Relaxed structures from a DFT study of the aqueous equilibrium HS⁻ ⇌ S²⁻ + H⁺; ligand, in any protonation state: sulfide

They can include metastable forms and fragments. Learned potentials proposed many of the starting structures.

A dissolved species with 12 outer waters (24 H, 12 O and 1 S atoms, charge -2, singlet), relaxed in B3LYP-D4 in a continuum of water:
37
pbc="F F F"
S -0.147 -1.045 0.198
O 1.266 -5.161 -1.792
H 0.612 -4.425 -1.917
H 0.862 -5.925 -2.228
O 1.636 2.147 -1.861
H 1.406 2.177 -0.896
H 2.075 2.988 -2.057
O -1.725 3.001 0.813
H -2.158 2.108 0.904
H -2 3.326 -0.057
O -0.865 0.745 -2.32
H -0.117 1.373 -2.303
H -0.704 0.183 -1.504
O 1.633 1.617 3.307
H 1.186 2.298 3.832
H 1.357 1.793 2.37
O -2.392 -0.019 3.875
H -1.446 -0.295 3.734
H -2.338 0.804 4.384
O 0.578 -1.139 -3.861
H 1.333 -1.052 -3.234
H -0.047 -0.468 -3.502
O 0.152 -0.797 3.311
H 0.695 0.018 3.398
H 0.078 -0.93 2.316
O 2.339 -0.635 -1.719
H 2.301 0.335 -1.838
H 1.595 -0.808 -1.066
O 0.812 1.871 0.713
H -0.048 2.355 0.742
H 0.532 0.909 0.552
O -0.514 -3.114 -2.117
H -0.183 -2.547 -2.848
H -0.439 -2.504 -1.32
O -2.711 0.5 1.118
H -2.696 0.347 2.09
H -1.921 -0.029 0.782

A dissolved species with 12 outer waters (24 H, 12 O and 1 S atoms, charge -2, singlet), relaxed in B3LYP-D4 in a continuum of water:
37
pbc="F F F"
S -0.421 -0.886 0.73
O 2.669 -1.105 1.281
H 1.673 -1.078 1.146
H 2.924 -0.153 1.271
O -2.614 -2.395 -0.946
H -1.921 -1.942 -0.376
H -2.089 -2.842 -1.648
O -3.985 -0.241 -1.862
H -3.524 -1.075 -1.572
H -4.925 -0.402 -1.691
O 3.119 1.671 1.155
H 2.359 1.754 0.526
H 2.739 1.924 2.027
O -0.909 -3.514 -2.906
H -0.615 -4.398 -2.637
H -0.18 -2.901 -2.616
O -2.693 1.211 0.184
H -1.97 0.535 0.365
H -3.211 0.807 -0.548
O 0.971 1.635 -0.552
H 0.288 2.338 -0.488
H 0.513 0.82 -0.179
O 0.851 -1.665 -2.041
H 1.78 -1.885 -1.804
H 0.439 -1.39 -1.166
O -0.551 1.18 3.042
H -0.504 0.497 2.295
H -1.159 1.858 2.71
O 1.901 2.229 3.596
H 1.774 3.177 3.754
H 0.992 1.878 3.402
O 3.455 -2.176 -1.087
H 4.096 -1.569 -1.485
H 3.232 -1.769 -0.205
O -1.216 3.424 -0.315
H -1.826 2.648 -0.189
H -1.462 3.802 -1.172

A dissolved species with 12 outer waters (24 H, 12 O and 1 S atoms, charge -2, singlet), relaxed in B3LYP-D4 in a continuum of water:
37
pbc="F F F"
S 0.153 0.065 0.291
O -3.236 1.135 -4.611
H -4.099 1.456 -4.911
H -3.267 1.22 -3.623
O -2.595 -1.031 -0.653
H -1.696 -0.71 -0.319
H -3.11 -1.195 0.152
O -1.101 2.706 -0.881
H -1.459 3.129 -0.07
H -0.649 1.879 -0.536
O 2.49 -1.706 -0.773
H 1.723 -1.121 -0.479
H 2.351 -2.545 -0.274
O 0.099 -2.433 2.128
H 0.415 -2.137 2.995
H 0.097 -1.597 1.556
O 2.432 1.091 2.146
H 2.486 2.05 2.014
H 1.672 0.796 1.548
O -1.362 1.316 2.694
H -0.701 1.442 3.392
H -0.851 0.885 1.934
O 1.938 -3.954 0.802
H 2.68 -4.141 1.397
H 1.286 -3.449 1.355
O -2.112 3.687 1.568
H -1.878 2.844 2.038
H -3.08 3.703 1.55
O 4.415 -0.35 0.762
H 3.795 0.206 1.287
H 3.811 -0.862 0.177
O -3.297 1.361 -1.887
H -2.536 1.909 -1.571
H -3.134 0.484 -1.464
O 2.455 -2.076 -3.484
H 2.479 -1.951 -2.502
H 3.386 -2.105 -3.75

A dissolved species with 12 outer waters (24 H, 12 O and 1 S atoms, charge -2, singlet), relaxed in B3LYP-D4 in a continuum of water:
37
pbc="F F F"
S -0.298 -0.234 -0.551
O -2.999 3.236 0.527
H -2.561 3.711 1.249
H -2.979 2.28 0.8
O 4.061 -0.394 -0.8
H 3.496 0.37 -0.555
H 3.407 -1.122 -0.922
O 2.334 1.401 2.731
H 2.3 1.564 1.755
H 1.932 2.188 3.13
O -1.109 2.692 -1.551
H -1.755 2.97 -0.867
H -0.848 1.774 -1.265
O -1.946 -0.094 3.627
H -1.834 0.689 4.186
H -1.035 -0.294 3.277
O -0.537 -0.968 -3.561
H -0.495 -0.719 -2.582
H -1.429 -1.325 -3.687
O 0.444 -0.682 2.489
H 1.107 0.024 2.663
H 0.223 -0.566 1.519
O 2.046 -2.305 -1.054
H 1.908 -2.554 -1.994
H 1.293 -1.674 -0.864
O -2.886 0.581 1.064
H -2.632 0.378 1.993
H -2.08 0.315 0.531
O -1.86 -2.874 0.172
H -2.645 -2.556 0.644
H -1.365 -2.036 -0.063
O 2.171 1.552 0.005
H 2.034 2.402 -0.44
H 1.343 1.003 -0.202
O 1.453 -2.828 -3.774
H 1.055 -3.706 -3.873
H 0.687 -2.199 -3.756
